Relaxed structures: Fm-3m Au(100) on I4/mmm NbPd3(001)

9 cells of Au(100) on 5 of NbPd3(001), with [01-1] along [120]; the film is strained by −0.1% and −0.1% in the plane and +0.2% along its normal. The learned potential PET-MAD placed the film on the substrate, for up to three pairs of terminations. DFT then relaxed up to 6 Å on each side of the interface, with the rest of the substrate held and the rest of the film rigid, and the same atoms of each slab alone.

The interface (Au54Nb15Pd45), relaxed in r2SCAN+rVV10:
114
Lattice="3.8963 7.7926 0 -7.7926 3.8963 0 0 0 35.84" pbc="T T F"
Pd -3.895 1.951 6.691
Pd 0.002 1.951 6.691
Pd -5.843 3.899 6.69
Pd -1.946 3.899 6.69
Pd 1.95 3.899 6.69
Pd -3.895 5.847 6.691
Pd 0.002 5.847 6.691
Pd -1.946 7.795 6.69
Pd 1.95 7.795 6.69
Pd -3.895 9.743 6.691
Nb -7.79 3.9 8.538
Nb -3.893 3.9 8.538
Nb 0.003 3.9 8.538
Nb -3.893 7.796 8.538
Nb 0.003 7.796 8.538
Pd -1.95 1.95 8.558
Pd -5.846 5.847 8.558
Pd -1.95 5.847 8.558
Pd 1.947 5.847 8.558
Pd -1.95 9.743 8.558
Pd -3.894 1.948 10.566
Pd 0.002 1.948 10.566
Pd -5.843 3.897 10.565
Pd -1.947 3.897 10.565
Pd -3.894 5.845 10.566
Pd 0.002 5.845 10.566
Pd -5.843 7.793 10.565
Pd -1.947 7.793 10.565
Pd 1.95 7.793 10.565
Pd -3.894 9.741 10.566
Nb -1.942 1.952 12.522
Nb -5.843 5.845 12.527
Nb -1.95 5.841 12.522
Nb 1.944 5.849 12.518
Pd 0.002 7.793 12.549
Nb -1.941 9.736 12.518
Pd 0.003 0.01 12.555
Pd -3.885 3.899 12.553
Pd -0.007 3.894 12.553
Pd -3.895 7.783 12.556
Pd -5.824 3.892 14.547
Pd 1.933 3.901 14.547
Pd -3.894 9.741 14.537
Pd -3.885 1.948 14.561
Pd 0 1.957 14.592
Pd -1.946 3.897 14.583
Pd -3.891 5.836 14.592
Pd -0.006 5.845 14.561
Pd -1.942 7.774 14.561
Pd 1.946 7.811 14.561
Nb -7.75 3.9 16.438
Nb -3.933 7.79 16.439
Nb -3.911 3.844 16.507
Nb 0.021 3.948 16.507
Nb 0.003 7.792 16.477
Pd -5.841 5.844 16.599
Pd 2.006 5.901 16.57
Pd -2.001 9.684 16.569
Pd -1.911 1.98 16.666
Pd -1.978 5.813 16.667
Au -5.975 3.655 18.578
Au -0.025 5.988 18.636
Au 2.217 7.721 18.598
Au -2.211 7.867 18.6
Au -5.705 8.035 18.58
Au 0.032 9.597 18.633
Au 0.154 2.027 18.664
Au -1.944 3.895 18.74
Au -4.04 5.765 18.664
Au -3.888 9.741 20.135
Au -1.553 1.847 20.836
Au -2.323 5.941 20.833
Au -3.993 3.512 20.855
Au 0.117 4.275 20.855
Au -6.665 4.584 21.006
Au 1.236 6.961 21.005
Au -4.998 7.108 21.006
Au -1.21 8.616 21.005
Au -1.936 3.893 22.896
Au 3.178 7.735 22.948
Au -3.15 7.846 22.948
Au 0.634 2.56 23.004
Au 2.014 5.13 22.953
Au -4.503 5.23 23.002
Au -0.627 6.448 23.003
Au 0.653 9.13 23.005
Au -1.987 10.451 22.951
Au -1.286 1.944 25.016
Au -3.883 3.243 25.016
Au -6.481 4.542 25.016
Au 0.013 4.542 25.016
Au -2.585 5.841 25.016
Au -5.182 7.139 25.016
Au 1.312 7.139 25.016
Au -1.286 8.438 25.016
Au -3.883 9.737 25.016
Au 0.655 2.583 27.088
Au -1.942 3.882 27.088
Au -4.54 5.181 27.088
Au 1.954 5.181 27.088
Au -0.643 6.479 27.088
Au -3.241 7.778 27.088
Au 3.253 7.778 27.088
Au 0.655 9.077 27.088
Au -1.942 10.376 27.088
Au -1.291 1.934 29.13
Au -3.889 3.233 29.13
Au -6.486 4.532 29.13
Au 0.007 4.531 29.13
Au -2.59 5.83 29.13
Au -5.188 7.129 29.13
Au 1.306 7.129 29.13
Au -1.291 8.428 29.13
Au -3.889 9.726 29.13

The strained slab of Fm-3m Au(100) alone (Au54), relaxed in r2SCAN+rVV10:
54
Lattice="3.8963 7.7926 0 -7.7926 3.8963 0 0 0 24" pbc="T T F"
Au 0.669 2.593 6.962
Au -1.929 3.892 6.962
Au -4.526 5.191 6.962
Au 1.968 5.191 6.962
Au -0.63 6.49 6.962
Au -3.228 7.788 6.962
Au 3.266 7.788 6.962
Au 0.669 9.087 6.962
Au -1.929 10.386 6.962
Au -1.28 1.944 8.954
Au -3.877 3.243 8.954
Au -6.475 4.542 8.954
Au 0.019 4.542 8.954
Au -2.578 5.84 8.954
Au -5.176 7.139 8.954
Au 1.318 7.139 8.954
Au -1.28 8.438 8.954
Au -3.877 9.737 8.954
Au 0.669 2.594 10.988
Au -1.929 3.893 10.988
Au -4.526 5.192 10.988
Au 1.968 5.192 10.988
Au -0.63 6.49 10.988
Au -3.228 7.789 10.988
Au 3.266 7.789 10.988
Au 0.669 9.088 10.988
Au -1.929 10.387 10.988
Au -1.279 1.944 13.032
Au -3.877 3.243 13.032
Au -6.474 4.542 13.032
Au 0.019 4.541 13.032
Au -2.578 5.84 13.032
Au -5.176 7.139 13.032
Au 1.318 7.139 13.032
Au -1.279 8.438 13.032
Au -3.877 9.737 13.032
Au 0.662 2.583 15.103
Au -1.936 3.881 15.103
Au -4.533 5.18 15.103
Au 1.961 5.18 15.103
Au -0.637 6.479 15.103
Au -3.234 7.778 15.103
Au 3.26 7.778 15.103
Au 0.662 9.076 15.103
Au -1.936 10.375 15.103
Au -1.285 1.933 17.146
Au -3.882 3.232 17.146
Au -6.48 4.531 17.146
Au 0.014 4.531 17.146
Au -2.584 5.83 17.146
Au -5.181 7.129 17.146
Au 1.313 7.129 17.146
Au -1.285 8.427 17.146
Au -3.882 9.726 17.146

The interface (Au54Nb15Pd45), relaxed in r2SCAN+rVV10:
114
Lattice="3.8963 7.7926 0 -7.7926 3.8963 0 0 0 35.84" pbc="T T F"
Pd -0.002 0.004 6.663
Nb -1.948 1.952 6.722
Pd -3.898 3.9 6.663
Pd -0.002 3.9 6.663
Nb -5.844 5.848 6.722
Nb -1.948 5.848 6.722
Nb 1.949 5.848 6.722
Pd -3.898 7.797 6.663
Pd -0.002 7.797 6.663
Nb -1.948 9.745 6.722
Pd -3.895 1.949 8.637
Pd 0.002 1.949 8.637
Pd -5.843 3.897 8.636
Pd -1.947 3.897 8.636
Pd 1.949 3.897 8.636
Pd -3.895 5.846 8.637
Pd 0.002 5.846 8.637
Pd -1.947 7.793 8.636
Pd 1.949 7.793 8.636
Pd -3.895 9.742 8.637
Pd -1.948 1.95 10.639
Pd -5.844 5.846 10.639
Pd -1.948 5.846 10.639
Pd 1.948 5.846 10.639
Pd -1.948 9.742 10.639
Nb -0.004 0.002 10.676
Nb -3.9 3.898 10.676
Nb -0.004 3.898 10.676
Nb -3.9 7.795 10.676
Nb -0.004 7.795 10.676
Pd -3.897 1.954 12.631
Pd -0.001 1.95 12.631
Pd -5.842 3.897 12.631
Pd -1.954 3.899 12.631
Pd 1.943 3.895 12.633
Pd -3.899 5.843 12.631
Pd -0.005 5.85 12.633
Pd -1.95 7.795 12.631
Pd 1.95 7.798 12.633
Pd -3.895 9.739 12.633
Nb 1.947 5.846 14.638
Nb -1.946 1.96 14.656
Pd -7.769 3.897 14.656
Pd -3.897 3.898 14.684
Pd -0.026 3.9 14.656
Nb -5.848 5.837 14.656
Nb -1.959 5.849 14.656
Pd -3.899 7.77 14.656
Pd 0 7.819 14.656
Nb -1.94 9.74 14.656
Pd 1.913 3.909 16.519
Pd 0.009 5.881 16.519
Pd 1.982 7.784 16.519
Pd -3.907 9.708 16.519
Pd -3.861 1.949 16.588
Pd 0 1.95 16.551
Pd -5.846 3.862 16.588
Pd -1.948 3.934 16.588
Pd -3.933 5.847 16.588
Pd -1.949 7.795 16.551
Au 0.071 4.16 18.593
Au 0.262 7.723 18.593
Au -4.159 7.866 18.593
Au -3.968 11.428 18.593
Au -1.758 2.022 18.73
Au -3.896 3.899 18.704
Au -6.035 5.774 18.732
Au -2.021 6.037 18.731
Au -1.875 9.553 18.73
Au 1.949 5.848 19.955
Au -3.544 1.846 20.821
Au -5.946 3.55 20.821
Au -1.84 4.248 20.821
Au -4.243 5.953 20.82
Au -0.843 0.666 21.003
Au 0.853 3.244 21.003
Au -0.657 6.949 21.003
Au -3.236 8.644 21.003
Au -3.892 3.9 22.861
Au -1.333 2.563 22.982
Au 0.044 5.12 22.952
Au -6.451 5.239 22.981
Au -2.556 6.46 22.981
Au -5.111 7.838 22.952
Au 1.223 7.757 22.95
Au -1.335 9.134 22.981
Au -3.933 10.476 22.951
Au -0.646 0.653 25.007
Au -3.244 1.952 25.007
Au -5.841 3.25 25.007
Au 0.652 3.25 25.007
Au -1.945 4.549 25.007
Au -4.543 5.848 25.007
Au 1.951 5.848 25.007
Au -0.646 7.147 25.007
Au -3.244 8.446 25.007
Au -1.303 2.59 27.079
Au -3.9 3.889 27.079
Au -6.498 5.188 27.079
Au -0.004 5.188 27.079
Au -2.601 6.487 27.079
Au -5.199 7.785 27.079
Au 1.295 7.785 27.079
Au -1.303 9.084 27.079
Au -3.9 10.383 27.079
Au -0.652 0.642 29.121
Au -3.249 1.941 29.121
Au -5.847 3.24 29.121
Au 0.647 3.24 29.121
Au -1.951 4.539 29.121
Au -4.548 5.837 29.121
Au 1.946 5.837 29.121
Au -0.652 7.136 29.121
Au -3.249 8.435 29.121
